Relaxed point defects in K3AlIn2Te6 (I4/mcm)

Each is one defect in a periodic cell, named by the atoms that it adds and removes. Nearby atoms may have rearranged, and its site needn't be the most stable one. Unless it was free, the lattice is the bulk crystal's, which may come from another functional.

Te in place of one K atom (Al4In8K11Te25, charge -1), relaxed in r2SCAN+rVV10:
48
Lattice="-8.5889 -8.5889 0 8.5889 -8.5889 0 4.2945 -4.2945 10.8117" pbc="T T T"
Te -2.736 -10.118 0.01
Te -1.512 -5.822 0.066
Te 5.928 -9.986 0.396
Te 8.072 -8.671 1.431
In 0.065 -12.961 1.729
K -4.209 -12.928 1.808
In -4.34 -8.604 1.787
K 4.296 -12.95 1.901
K 0.001 -8.612 1.852
In 0.094 -4.305 1.87
In 4.083 -8.454 1.999
Te -1.437 -11.468 3.623
Te 1.507 -14.359 3.699
Te -5.713 -10.116 3.694
Te -2.804 -7.172 3.687
Te 7.102 -11.601 3.786
Te 2.748 -10.086 3.84
Te 1.493 -5.822 3.81
Te 5.577 -7.071 3.895
K 8.494 -8.644 4.951
Al 0.034 -12.878 5.34
Al -4.269 -8.634 5.347
K 4.367 -12.915 5.434
K -0.059 -8.599 5.435
K -4.283 -12.835 5.453
Al 4.177 -8.58 5.519
Al -0.009 -4.391 5.472
Te 2.791 -15.653 6.851
Te -1.418 -14.326 7.041
Te 1.49 -11.412 7.036
Te 10.063 -11.389 7.017
Te 5.748 -10.062 7.094
Te -2.821 -9.981 7.13
Te 2.777 -7.11 7.229
Te 7.214 -14.376 7.285
K 0.034 -17.12 8.792
In 4.256 -16.939 8.895
K -4.141 -12.864 8.99
In 0.064 -12.882 8.961
K 4.286 -12.861 8.976
K 0.043 -8.67 8.988
In 4.324 -8.638 9.039
In 8.773 -12.786 9.069
Te 2.778 -18.551 10.611
Te -1.48 -11.347 10.737
Te 5.909 -15.603 10.808
Te 7.063 -11.313 10.764
Te 5.951 -7.217 10.789

Te in place of one K atom (Al4In8K11Te25, charge -3), loosely relaxed in r2SCAN+rVV10:
48
Lattice="-8.5889 -8.5889 0 8.5889 -8.5889 0 4.2945 -4.2945 10.8117" pbc="T T T"
Te -2.741 -10.157 0.023
Te -1.531 -5.819 0.043
Te 5.965 -9.943 0.135
Te -1.301 -14.756 0.226
In 0.221 -12.961 1.791
K 4.33 -12.785 1.81
In -4.372 -8.633 1.8
K 0.022 -8.617 1.825
Te 8.354 -8.493 1.76
K 4.389 -4.392 1.844
In 0.079 -4.311 1.847
In 4.277 -8.453 1.854
Te -1.426 -11.487 3.654
Te 7.141 -11.483 3.706
Te -5.693 -10.146 3.741
Te 2.792 -10.014 3.734
Te -2.834 -7.187 3.655
Te 1.648 -14.269 3.836
Te 1.448 -5.819 3.802
Te 5.574 -7.033 3.917
K 8.564 -8.568 5.09
Al 8.486 -12.964 5.436
Al 0.073 -12.839 5.38
K 4.343 -12.798 5.363
K -0.122 -8.659 5.401
Al -4.295 -8.603 5.408
Al 4.147 -8.554 5.474
K -4.326 -12.814 5.561
Te 2.715 -15.594 6.802
Te 6.923 -14.469 6.951
Te -1.393 -14.298 7.081
Te 9.912 -11.544 7.143
Te 1.505 -11.329 7.057
Te 5.726 -10.028 7.066
Te -2.949 -9.981 7.205
Te 2.722 -7.12 7.204
K 0.095 -17.241 8.838
K 4.27 -12.937 8.924
In 8.444 -13.195 9.026
In 0.111 -12.841 8.976
In 4.289 -8.629 9.015
K -0.095 -8.543 8.97
In 3.903 -17.036 9.09
K -4.143 -12.955 9.179
Te -1.425 -11.322 10.735
Te 7.011 -11.344 10.733
Te 5.875 -15.565 10.784
Te 5.937 -7.212 10.773

Te in place of one K atom (Al4In8K11Te25, charge +2, atomic moments summing to 0.6 μB), loosely relaxed in r2SCAN+rVV10:
48
Lattice="-8.5889 -8.5889 0 8.5889 -8.5889 0 4.2945 -4.2945 10.8117" pbc="T T T"
Te -2.878 -10.088 0.128
Te 5.805 -10.123 0.076
Te -1.55 -5.672 0.169
K -0.056 -17.016 1.712
In -0.097 -12.865 1.729
In -4.344 -8.312 1.727
K 4.11 -12.792 1.761
K 4.309 -4.441 1.782
K -0.008 -8.591 1.854
In 4.257 -8.565 1.86
In 0.188 -4.248 1.865
Te 1.435 -14.275 3.664
Te -1.553 -11.427 3.668
Te -2.812 -7.028 3.698
Te 2.83 -10.079 3.756
Te -5.688 -10.015 3.81
Te 5.826 -7.227 3.767
Te 1.515 -5.811 3.79
Te 7.44 -11.209 3.916
Te 0.558 -17.602 5.082
Al -0.063 -12.88 5.377
K 4.293 -12.818 5.423
K 0.001 -8.632 5.4
Al 4.32 -8.639 5.441
Al -4.113 -8.515 5.438
K 4.378 -4.397 5.423
Al 0.105 -4.41 5.517
Te 2.698 -15.765 6.868
Te -1.412 -14.47 7.022
Te 2.808 -7.142 7.049
Te 7.069 -14.363 7.089
Te 1.41 -11.441 7.061
Te -2.807 -10.049 7.123
Te 10.142 -11.565 7.194
Te 5.732 -10.063 7.195
K 8.532 -8.647 8.819
In 4.17 -17.195 8.919
In -0.028 -12.961 8.943
K 0.03 -8.553 8.945
K 4.151 -12.773 9.027
In 4.252 -8.542 9.041
K 4.318 -4.412 8.964
In 8.517 -12.965 9.069
Te -1.592 -11.281 10.635
Te 2.683 -18.715 10.736
Te 5.671 -15.604 10.693
Te 7.005 -11.376 10.801
Te 5.88 -7.024 10.804

Te in place of one K atom (Al4In8K11Te25, charge -2, atomic moments summing to 0.6 μB), relaxed in r2SCAN+rVV10:
48
Lattice="-8.5889 -8.5889 0 8.5889 -8.5889 0 4.2945 -4.2945 10.8117" pbc="T T T"
Te -1.517 -5.811 0.052
Te 6.123 -9.909 0.405
In 0.117 -12.949 1.732
Te 8.261 -8.56 1.674
K -4.222 -12.946 1.821
In -4.347 -8.609 1.776
K 0.03 -8.589 1.827
K 4.335 -12.864 1.856
In 4.209 -8.439 1.931
In 0.079 -4.292 1.871
Te -1.429 -11.469 3.621
Te 1.547 -14.338 3.722
Te -5.7 -10.129 3.695
Te -2.816 -7.176 3.664
Te 7.109 -11.567 3.783
Te 2.777 -10.052 3.771
Te 1.476 -5.817 3.798
Te 5.585 -7.033 3.926
K 8.518 -8.648 5.061
Al 0.04 -12.875 5.34
Al -4.273 -8.633 5.349
K 4.334 -12.885 5.389
K -0.078 -8.627 5.395
K -4.324 -12.824 5.51
Al 4.155 -8.561 5.491
Al -0.053 -4.403 5.47
Te 2.757 -15.661 6.838
Te 1.501 -11.386 7.007
Te 7.029 -14.455 7.076
Te -1.411 -14.314 7.057
Te 9.989 -11.468 7.081
Te -2.863 -9.997 7.141
Te 5.716 -10.048 7.078
Te 2.739 -7.109 7.21
K 0.039 -17.204 8.833
In 4.178 -16.964 8.921
In 0.097 -12.86 8.946
K 4.299 -12.862 8.941
K -0.001 -8.583 8.957
In 4.305 -8.616 9.025
In 8.658 -13.066 9.062
K -4.171 -12.86 9.129
Te 2.845 -18.666 10.693
Te -1.431 -11.316 10.707
Te 5.901 -15.587 10.768
Te 1.565 -14.425 10.808
Te 7.056 -11.334 10.756
Te 5.926 -7.189 10.783

Te in place of one Al atom (Al3In8K12Te25, charge +3), loosely relaxed in r2SCAN+rVV10:
48
Lattice="-8.5889 -8.5889 0 8.5889 -8.5889 0 4.2945 -4.2945 10.8117" pbc="T T T"
Te 5.86 -10.102 0.042
Te -5.835 -6.965 0.07
Te -2.653 -10.18 0.357
In 0.122 -12.86 1.642
K 4.361 -12.775 1.811
K 8.575 -8.594 1.83
K 0.203 -8.517 1.767
In 4.313 -8.535 1.813
K 4.148 -4.371 1.792
In -4.365 -8.499 1.938
In -0.243 -4.655 1.98
Te -1.611 -11.163 3.112
Te 7.175 -11.388 3.635
Te 2.865 -10.059 3.722
Te 1.44 -14.233 3.779
Te -5.81 -10.012 3.761
Te -2.843 -7.063 3.758
Te 5.806 -7.101 3.78
Te 1.5 -5.799 3.766
K -0.028 -8.61 5.327
Al 4.298 -17.171 5.417
K -4.268 -12.883 5.398
K 4.36 -12.852 5.398
Al 8.61 -12.851 5.405
Te -0.277 -12.795 5.412
Al 4.322 -8.607 5.395
K -0.022 -17.154 5.486
Te 7.153 -14.341 7.031
Te 10.079 -11.409 7.039
Te -2.783 -10.083 7.049
Te 2.78 -7.148 7.002
Te 2.824 -15.686 7.063
Te 5.754 -10.087 7.103
Te 1.438 -11.498 7.18
Te -1.704 -14.669 7.912
In 4.311 -17.177 8.934
In 8.656 -12.929 8.946
In 4.216 -8.597 8.902
K -0.021 -8.496 8.923
K 4.408 -12.98 8.961
K 8.777 -8.776 9.024
K 4.141 -4.186 8.961
In -0.007 -12.855 9.229
Te 5.928 -6.944 10.456
Te 5.922 -15.642 10.694
Te 7.103 -11.361 10.721
Te 2.743 -10.179 10.702
Te 2.829 -18.714 10.802

Te in place of one Al atom (Al3In8K12Te25, charge +1), relaxed in r2SCAN+rVV10:
48
Lattice="-8.5889 -8.5889 0 8.5889 -8.5889 0 4.2945 -4.2945 10.8117" pbc="T T T"
Te 5.819 -10.113 0.043
Te -5.849 -7.039 0.075
Te -2.73 -10.159 0.203
In 0.037 -12.92 1.7
K 4.371 -12.849 1.822
K 8.552 -8.667 1.819
In 4.258 -8.574 1.817
K 0.074 -8.493 1.815
K 4.193 -4.374 1.81
In 0.038 -4.325 1.796
In -4.329 -8.561 1.911
Te -1.578 -11.332 3.39
Te 1.559 -14.456 3.539
Te 7.133 -11.426 3.658
Te 2.822 -10.076 3.731
Te 5.764 -7.13 3.715
Te 1.479 -5.77 3.747
Te -5.77 -10.065 3.774
Te -2.816 -7.115 3.765
K -4.274 -12.873 5.388
K 4.323 -12.849 5.41
Al -4.284 -8.593 5.417
K -0.007 -8.605 5.396
Al 4.3 -8.6 5.388
K 8.55 -8.607 5.402
Al -0.01 -4.283 5.377
Te 0.021 -12.836 5.455
Te 2.807 -15.682 7.027
Te 2.818 -7.106 7.011
Te 7.125 -14.337 7.057
Te 10.042 -11.417 7.056
Te -2.814 -10.061 7.1
Te 5.754 -10.044 7.1
Te -1.566 -14.405 7.352
Te 1.574 -11.283 7.419
In 4.267 -17.153 8.941
In 4.246 -8.564 8.949
K 4.349 -12.942 8.99
In 8.621 -12.911 8.964
K 8.636 -8.634 8.985
K -0.043 -8.495 8.991
K 4.215 -4.255 8.982
In 0.038 -12.9 9.183
Te 7.067 -11.361 10.745
Te 5.821 -7.059 10.731
Te 2.761 -18.719 10.759
Te 5.836 -15.647 10.752
Te 2.758 -10.12 10.77

Te in place of one Al atom (Al3In8K12Te25, charge +2, atomic moments summing to 0.6 μB), loosely relaxed in r2SCAN+rVV10:
48
Lattice="-8.5889 -8.5889 0 8.5889 -8.5889 0 4.2945 -4.2945 10.8117" pbc="T T T"
Te 5.826 -10.115 0.01
Te -5.871 -7.012 0.12
Te -2.698 -10.19 0.335
In 0.031 -12.897 1.743
In 0.055 -4.351 1.72
K 4.387 -12.86 1.81
K 8.562 -8.659 1.814
In 4.276 -8.572 1.788
K 0.106 -8.463 1.792
K 4.154 -4.39 1.79
In -4.362 -8.534 1.964
Te -1.644 -11.247 3.296
Te 7.147 -11.441 3.578
Te 2.835 -10.085 3.7
Te 5.779 -7.121 3.696
Te 1.479 -5.773 3.689
Te 1.433 -14.301 3.82
Te -5.802 -10.037 3.806
Te -2.842 -7.083 3.786
Al 4.314 -8.607 5.342
Al -0.002 -4.279 5.328
Al 4.311 -17.183 5.443
K -4.283 -12.884 5.371
K 4.341 -12.827 5.419
K 0 -8.609 5.354
K 8.538 -8.606 5.429
Te -0.141 -12.745 5.568
Te 2.798 -7.11 6.934
Te 7.142 -14.347 7.005
Te 10.054 -11.424 7.011
Te 2.835 -15.702 7.088
Te -2.789 -10.095 7.086
Te 5.763 -10.049 7.063
Te -1.554 -14.48 7.549
Te 1.594 -11.357 7.494
In 8.632 -12.924 8.918
In 4.229 -8.548 8.859
K 0.128 -17.296 8.99
In 4.308 -17.192 8.976
K 4.427 -13.005 8.984
K -0.056 -8.465 8.951
K 4.157 -4.237 8.955
In 0.034 -12.903 9.303
Te 2.745 -10.14 10.646
Te 5.833 -7.023 10.595
Te 7.083 -11.375 10.711
Te 2.803 -18.738 10.809
Te 5.866 -15.68 10.791

Te in place of one In atom (Al4In7K12Te25, charge +1), relaxed in r2SCAN+rVV10:
48
Lattice="-8.5889 -8.5889 0 8.5889 -8.5889 0 4.2945 -4.2945 10.8117" pbc="T T T"
Te -1.516 -5.822 0.019
Te 1.527 -2.775 0.009
Te -2.744 -10.139 0.061
Te 5.816 -10.111 0.065
Te -0.004 -12.926 1.78
In -4.317 -8.565 1.804
K 0.036 -8.551 1.843
In 4.265 -8.559 1.841
K 8.596 -8.612 1.845
In 0.036 -4.325 1.837
K 4.256 -4.327 1.836
K 4.327 -12.887 1.851
Te 7.131 -11.434 3.702
Te -5.755 -10.066 3.69
Te 2.84 -10.062 3.741
Te -2.813 -7.127 3.691
Te 5.772 -7.121 3.731
Te -1.468 -11.417 3.836
Te 1.475 -5.771 3.779
Te 1.503 -14.378 3.94
Al -4.282 -8.599 5.323
Al 8.581 -12.88 5.419
K 4.377 -12.819 5.424
K 8.528 -8.668 5.412
Al 4.308 -8.592 5.415
K 0.023 -8.548 5.421
K 4.267 -4.316 5.415
Al -0.002 -12.876 5.544
Te 2.799 -15.674 6.922
Te -2.817 -10.059 7
Te -1.485 -14.348 7.137
Te 7.121 -14.35 7.124
Te 1.474 -11.4 7.137
Te 10.062 -11.409 7.095
Te 5.753 -10.038 7.136
Te 2.824 -7.111 7.052
In 4.272 -17.162 8.862
K 4.314 -4.363 8.949
In 0.026 -12.906 9.03
K 4.266 -12.852 8.962
In 8.63 -12.898 8.995
K 0.062 -8.601 8.959
In 4.259 -8.558 9.001
K 8.548 -8.557 8.955
Te 2.713 -18.785 10.627
Te 5.878 -15.627 10.682
Te 7.063 -11.358 10.764
Te -1.548 -11.34 10.77

K in place of one Te atom (Al4In8K13Te23, charge +1), relaxed in r2SCAN+rVV10:
48
Lattice="-8.5889 -8.5889 0 8.5889 -8.5889 0 4.2945 -4.2945 10.8117" pbc="T T T"
Te -1.844 -14.74 0.006
Te -1.472 -5.772 0.012
Te 5.687 -10.242 0.06
Te -2.741 -10.069 0.051
In -0.109 -12.964 1.477
K 8.583 -8.626 1.838
K 4.247 -4.317 1.841
In -4.32 -8.558 1.874
In 4.326 -8.495 1.852
In 0.074 -4.267 1.851
K 4.475 -13.085 1.969
K -0.165 -8.363 1.979
Te 1.398 -14.316 3.522
Te -1.466 -11.414 3.507
Te 7.12 -11.433 3.714
Te 2.818 -10.062 3.659
Te -5.735 -10.033 3.807
Te 5.776 -7.125 3.764
Te 1.477 -5.757 3.794
Te -2.868 -7.16 3.86
Al -0.043 -12.893 5.223
K 0.053 -17.124 5.405
K 4.244 -12.944 5.407
Al 8.564 -12.884 5.427
K -4.23 -12.825 5.402
K -0.041 -8.623 5.409
Al 4.289 -8.62 5.385
Al 4.296 -17.217 5.577
Te 1.425 -11.462 6.935
Te -1.449 -14.332 7
Te 10.072 -11.397 7.036
Te 2.832 -7.116 7.022
Te 5.757 -10.048 7.098
Te 7.129 -14.343 7.16
Te 2.871 -15.78 7.286
Te -2.802 -10.046 7.298
K 4.087 -12.682 8.838
K 0.244 -8.769 8.837
In 0.035 -12.913 8.924
In 8.711 -12.824 8.967
K 8.552 -8.599 8.973
In 4.317 -8.525 8.965
K 4.278 -4.357 8.966
In 4.184 -17.337 9.308
K 6.484 -14.973 10.749
Te -1.48 -11.339 10.746
Te 6.941 -11.482 10.756
Te 5.854 -7.036 10.805

K in place of one Te atom (Al4In8K13Te23, charge +3), relaxed in r2SCAN+rVV10:
48
Lattice="-8.5889 -8.5889 0 8.5889 -8.5889 0 4.2945 -4.2945 10.8117" pbc="T T T"
Te -1.441 -14.341 0.013
Te 1.605 -11.277 0.049
Te -1.47 -5.747 0.007
Te -2.709 -10.121 0.064
Te 5.894 -10.03 0.092
K 0.12 -17.112 1.836
K -4.274 -12.825 1.845
In 0.112 -12.831 1.786
K 4.383 -12.812 1.849
In 4.221 -8.569 1.756
K 0.078 -8.488 1.85
In -4.228 -8.476 1.856
In 0.063 -4.316 1.887
Te -1.511 -11.481 3.709
Te 7.218 -11.347 3.685
Te -5.671 -9.969 3.736
Te -2.751 -7.041 3.713
Te 1.451 -14.376 3.798
Te 2.906 -9.993 3.815
Te 5.811 -7.135 3.779
Te 1.565 -5.702 3.78
Al -0.974 -13.869 4.603
K 4.546 -12.887 5.341
K -0.048 -8.368 5.339
Al 8.66 -12.8 5.422
K 8.679 -8.704 5.446
Al -4.206 -8.511 5.411
K -4.362 -12.76 5.456
Al 4.343 -8.573 5.528
K 0.935 -11.864 6.558
Te 2.892 -15.596 7.059
Te -1.631 -14.522 7.074
Te 7.199 -14.264 7.108
Te 10.124 -11.35 7.106
Te -2.713 -9.955 7.135
Te 2.778 -7.127 7.065
Te 5.718 -10.104 7.179
K 0.129 -17.259 8.97
In 4.345 -17.071 8.996
K -4.385 -12.769 8.977
In 8.689 -12.828 9.003
In 4.286 -8.514 8.982
K 4.437 -12.928 9.068
K -0.005 -8.347 9.068
In -0.711 -13.672 9.548
Te -1.446 -11.289 10.716
Te 7.104 -11.273 10.772
Te 5.849 -6.985 10.759

K in place of one Te atom (Al4In8K13Te23, charge -1), relaxed in r2SCAN+rVV10:
48
Lattice="-8.5889 -8.5889 0 8.5889 -8.5889 0 4.2945 -4.2945 10.8117" pbc="T T T"
K 2.308 -10.557 0.016
Te 5.76 -10.178 0.046
Te -1.496 -5.782 0.003
Te 1.547 -2.751 0
Te -2.748 -10.081 0.053
In 0.445 -12.883 1.582
K -0.004 -17.071 1.837
K -4.154 -12.911 1.833
In -4.347 -8.569 1.844
In 0.073 -4.297 1.839
In 4.381 -8.449 1.858
K 4.299 -13.119 1.977
K -0.199 -8.489 1.968
Te -1.4 -11.494 3.609
Te 7.089 -11.476 3.69
Te -5.771 -10.108 3.695
Te 2.842 -10.061 3.655
Te -2.882 -7.173 3.797
Te 5.783 -7.109 3.816
Te 1.46 -5.801 3.783
Te 1.461 -14.532 3.853
Al -0.047 -12.97 5.292
K 4.223 -12.961 5.411
Al 8.547 -12.916 5.41
K -4.193 -12.789 5.395
K -0.137 -8.731 5.398
K 8.533 -8.656 5.403
Al 4.275 -8.623 5.402
Al 4.213 -17.235 5.51
Te 2.66 -15.735 6.968
Te 1.416 -11.466 7.002
Te 10.071 -11.408 6.979
Te 2.797 -7.12 7.025
Te -1.518 -14.36 7.106
Te 5.718 -10.075 7.127
Te 7.117 -14.344 7.168
Te -2.896 -10.015 7.177
K 4.061 -12.875 8.831
K 0.088 -8.77 8.837
In 8.736 -12.792 8.95
K 0.117 -17.183 8.972
In 0.013 -12.922 8.954
K -4.32 -12.756 8.966
In 4.29 -8.511 8.974
In 4.34 -16.756 9.214
Te -1.502 -11.325 10.743
Te 2.716 -18.768 10.805
Te 7.007 -11.409 10.754

K in place of one Te atom (Al4In8K13Te23, charge -3), relaxed in r2SCAN+rVV10:
48
Lattice="-8.5889 -8.5889 0 8.5889 -8.5889 0 4.2945 -4.2945 10.8117" pbc="T T T"
Te -1.595 -14.486 0.045
Te -1.511 -5.808 0.009
Te 2.515 -7.084 0.221
Te 5.806 -10.392 0.324
In 0.476 -12.85 1.543
K -0.019 -17.127 1.822
K -4.224 -12.924 1.832
In -4.415 -8.658 1.794
In 4.358 -8.502 1.834
In 0.052 -4.311 1.88
K 4.273 -13.151 1.982
K -0.219 -8.527 1.981
Te -1.412 -11.511 3.591
Te -5.838 -10.165 3.727
Te 2.813 -10.078 3.708
Te -2.911 -7.204 3.746
Te 1.454 -14.537 3.83
Te 7.063 -11.527 3.756
Te 5.755 -7.132 3.814
Te 1.421 -5.823 3.817
Al -0.04 -12.969 5.281
K 4.273 -13.011 5.413
K -4.167 -12.803 5.376
K -0.183 -8.681 5.406
Al 4.259 -8.633 5.402
K 8.486 -8.648 5.379
Al 4.191 -17.239 5.466
Al 8.556 -12.912 5.493
Te 10.213 -11.283 6.71
Te 2.63 -15.736 6.935
Te 1.427 -11.461 6.983
Te 2.801 -7.111 7.035
Te -1.506 -14.348 7.096
Te 5.717 -10.07 7.135
Te 7.107 -14.372 7.171
Te -2.919 -9.993 7.168
K 4.132 -12.847 8.832
K 0.128 -8.708 8.832
K 4.146 -4.15 8.942
In 0.031 -12.912 8.951
In 8.91 -12.621 9.031
K 8.697 -8.743 8.951
In 4.27 -8.527 8.991
In 4.275 -16.725 9.214
Te -1.531 -11.29 10.647
K 6.68 -14.805 10.667
Te 1.588 -14.425 10.764
Te 5.832 -7.055 10.81

K in place of one Te atom (Al4In8K13Te23, charge +2, atomic moments summing to 0.6 μB), relaxed in r2SCAN+rVV10:
48
Lattice="-8.5889 -8.5889 0 8.5889 -8.5889 0 4.2945 -4.2945 10.8117" pbc="T T T"
Te 1.603 -11.262 0.023
Te 1.582 -2.695 0.037
Te -2.672 -10.087 0.085
Te 5.888 -10.051 0.066
K 0.107 -17.13 1.84
K -4.282 -12.836 1.839
In 0.122 -12.832 1.763
K 4.394 -12.801 1.85
In 4.209 -8.568 1.759
K 0.076 -8.481 1.847
In -4.222 -8.475 1.857
In 0.045 -4.338 1.875
Te -1.498 -11.484 3.689
Te 7.198 -11.362 3.709
Te 5.796 -7.129 3.721
Te -2.744 -7.042 3.724
Te 1.458 -14.387 3.759
Te -5.664 -9.972 3.75
Te 2.87 -10.015 3.849
Te 1.557 -5.72 3.806
Al -0.975 -13.888 4.567
K 4.535 -12.878 5.35
K -0.032 -8.375 5.35
Al 8.655 -12.809 5.423
K 8.66 -8.698 5.44
Al -4.199 -8.512 5.412
K -4.348 -12.777 5.452
Al 4.344 -8.565 5.509
K 0.901 -11.904 6.582
Te 2.889 -15.597 7.05
Te -1.586 -14.493 7.023
Te 7.196 -14.272 7.112
Te 10.124 -11.355 7.109
Te -2.708 -9.957 7.136
Te 2.809 -7.117 7.08
Te 5.735 -10.076 7.168
K 0.119 -17.208 8.975
In 4.346 -17.068 8.987
K -4.34 -12.793 8.985
In 8.686 -12.832 9.006
In 4.323 -8.494 9.014
K 4.417 -12.908 9.061
K 0.009 -8.368 9.07
In -0.758 -13.658 9.59
Te 7.083 -11.269 10.733
Te 2.852 -18.637 10.804
Te -1.457 -11.226 10.802
Te 2.797 -10.072 10.769

K in place of one Te atom (Al4In8K13Te23, charge -2, atomic moments summing to 0.6 μB), relaxed in r2SCAN+rVV10:
48
Lattice="-8.5889 -8.5889 0 8.5889 -8.5889 0 4.2945 -4.2945 10.8117" pbc="T T T"
Te -1.608 -14.497 0.008
Te -2.741 -10.109 0.015
Te -1.509 -5.808 0.007
Te 1.536 -2.761 0.001
Te 2.603 -7.105 0.072
Te 5.788 -10.302 0.185
In 0.457 -12.884 1.551
K -0.032 -17.107 1.83
K -4.195 -12.939 1.834
In -4.376 -8.607 1.824
In 4.367 -8.483 1.849
In 0.058 -4.315 1.856
K 4.284 -13.132 1.976
K -0.194 -8.516 1.973
Te -1.411 -11.514 3.588
Te 7.073 -11.508 3.715
Te -5.802 -10.131 3.708
Te 2.819 -10.075 3.679
Te 1.455 -14.545 3.837
Te -2.897 -7.19 3.779
Te 5.761 -7.124 3.824
Te 1.443 -5.814 3.796
Al -0.047 -12.978 5.278
K 4.257 -12.99 5.414
K -4.176 -12.78 5.387
K -0.172 -8.71 5.407
K 8.503 -8.662 5.387
Al 4.261 -8.635 5.405
Al 4.191 -17.232 5.494
Al 8.552 -12.917 5.453
Te 2.626 -15.726 6.941
Te 10.141 -11.346 6.851
Te 1.416 -11.472 6.986
Te 2.794 -7.12 7.033
Te -1.518 -14.359 7.094
Te 5.714 -10.077 7.135
Te 7.129 -14.347 7.191
Te -2.918 -9.984 7.191
K 4.087 -12.868 8.83
K 0.12 -8.747 8.829
In 0.017 -12.927 8.946
K 0.091 -17.247 8.958
K -4.369 -12.754 8.95
In 8.84 -12.698 9.015
In 4.272 -8.525 8.985
In 4.261 -16.726 9.229
K 6.641 -14.847 10.723
Te -1.519 -11.324 10.7

K in place of one In atom (Al4In7K13Te24, charge -2), relaxed in r2SCAN+rVV10:
48
Lattice="-8.5889 -8.5889 0 8.5889 -8.5889 0 4.2945 -4.2945 10.8117" pbc="T T T"
Te 5.827 -10.124 0.046
Te -2.77 -10.107 0.09
K -0.003 -17.026 1.838
K -4.152 -12.911 1.836
K 0.01 -12.86 1.757
K 4.158 -12.88 1.838
K 0.026 -8.716 1.841
In 4.271 -8.564 1.814
In 0.04 -4.323 1.793
In -4.333 -8.559 1.861
Te 7.113 -11.414 3.61
Te 2.843 -10.055 3.744
Te 5.764 -7.141 3.745
Te 1.494 -5.789 3.697
Te -5.755 -10.057 3.755
Te -2.834 -7.132 3.752
Te 1.569 -14.46 4.006
Te -1.586 -11.309 3.968
Al -0.005 -4.286 5.315
K 0.026 -17.173 5.433
Al -0.013 -12.883 5.352
K 4.284 -12.914 5.429
K -4.272 -12.846 5.433
K -0.042 -8.613 5.426
Al 4.305 -8.599 5.411
Al 4.314 -17.202 5.486
Te 7.147 -14.316 6.985
Te 10.023 -11.443 6.993
Te 2.82 -7.114 7.045
Te -1.468 -14.345 7.126
Te 1.462 -11.417 7.109
Te 5.76 -10.043 7.125
Te 2.865 -15.752 7.156
Te -2.831 -10.048 7.202
K 4.279 -12.921 8.95
K -0.008 -8.582 8.944
K 4.282 -4.287 8.948
K 0.045 -17.169 8.957
In 0.032 -12.905 8.996
In 8.617 -12.918 8.951
In 4.264 -8.563 8.987
In 4.302 -17.188 9.124
Te 2.587 -18.91 10.541
Te 6.031 -15.454 10.507
Te 7.065 -11.355 10.751
Te -1.528 -11.349 10.782
Te 2.767 -10.123 10.81
Te 5.832 -7.06 10.793

K in place of one In atom (Al4In7K13Te24, charge -1, atomic moments summing to 0.6 μB), relaxed in r2SCAN+rVV10:
48
Lattice="-8.5889 -8.5889 0 8.5889 -8.5889 0 4.2945 -4.2945 10.8117" pbc="T T T"
Te 5.826 -10.119 0.032
Te -2.746 -10.132 0.096
K -0.018 -17.075 1.827
K -4.208 -12.924 1.821
K 0.022 -12.857 1.835
K 4.212 -12.865 1.825
K 0.045 -8.662 1.82
In -4.329 -8.564 1.826
In 4.273 -8.564 1.803
In 0.036 -4.32 1.784
Te 7.116 -11.411 3.605
Te -5.771 -10.059 3.703
Te 2.84 -10.06 3.729
Te -2.826 -7.119 3.696
Te 5.763 -7.134 3.734
Te 1.494 -5.782 3.687
Te 1.562 -14.455 4.147
Te -1.573 -11.33 4.128
Al -0.006 -4.286 5.31
K 4.343 -12.848 5.424
Al -4.286 -8.598 5.366
K 0.022 -8.556 5.412
Al 4.304 -8.601 5.404
K 8.549 -8.648 5.424
K 4.258 -4.32 5.427
Al -0.005 -12.891 5.539
Te 2.874 -15.761 7.042
Te 7.147 -14.321 6.98
Te 10.028 -11.441 6.986
Te -2.852 -10.035 7.048
Te 2.822 -7.121 7.044
Te 5.756 -10.046 7.12
Te -1.488 -14.359 7.208
Te 1.472 -11.397 7.192
K 0.039 -17.186 8.95
K 4.296 -12.92 8.94
In 8.616 -12.916 8.936
K 0.001 -8.57 8.936
K 4.269 -4.293 8.943
In 4.266 -8.565 8.987
In 4.306 -17.189 9.11
In 0.026 -12.9 9.059
Te 2.621 -18.88 10.534
Te 6.009 -15.488 10.499
Te 7.068 -11.359 10.74
Te -1.554 -11.323 10.805
Te 2.767 -10.121 10.805
Te 5.83 -7.061 10.791

Al in place of one Te atom (Al5In8K12Te23, charge +1), relaxed in r2SCAN+rVV10:
48
Lattice="-8.5889 -8.5889 0 8.5889 -8.5889 0 4.2945 -4.2945 10.8117" pbc="T T T"
Te -1.422 -14.248 0.031
Te -1.47 -5.776 0.007
Te -2.612 -10.125 0.072
Te 5.801 -10.126 0.053
K 0.026 -17.119 1.831
In 4.283 -8.564 1.844
In 0.107 -4.292 1.824
K -4.234 -12.942 1.869
K 4.344 -12.892 1.876
In -4.256 -8.501 1.861
K 0.062 -8.42 1.961
In 0.209 -12.785 2.117
Te -5.7 -10.083 3.641
Te 7.156 -11.43 3.666
Te 2.833 -10.068 3.728
Te -2.765 -7.094 3.73
Te 5.779 -7.137 3.74
Te 1.509 -5.752 3.787
Te 1.54 -14.413 3.884
Te -1.519 -11.455 3.902
Al -4.264 -8.615 5.316
Al 8.584 -12.877 5.405
K 4.378 -12.826 5.388
K 8.525 -8.683 5.37
K 0.021 -8.599 5.421
Al 4.307 -8.595 5.408
Al -0.006 -12.908 5.49
K 4.312 -4.321 5.451
Te 2.703 -15.685 6.771
Te 7.121 -14.347 7.093
Te 1.529 -11.401 7.069
Te 10.06 -11.413 7.062
Te -2.806 -10.042 7.068
Te 5.781 -10.022 7.117
Te 2.843 -7.104 7.057
Te -1.426 -14.38 7.185
In 4.165 -17.131 8.659
K 4.328 -12.741 8.843
K 0.089 -8.57 8.924
In 0.125 -12.875 8.952
In 8.639 -12.9 8.969
K -4.305 -12.847 8.988
K 8.633 -8.634 8.968
In 4.326 -8.516 8.993
Te -1.419 -11.34 10.745
Al 4.184 -15.678 10.779
Te 7.055 -11.405 10.762
Te 5.89 -7.033 10.81
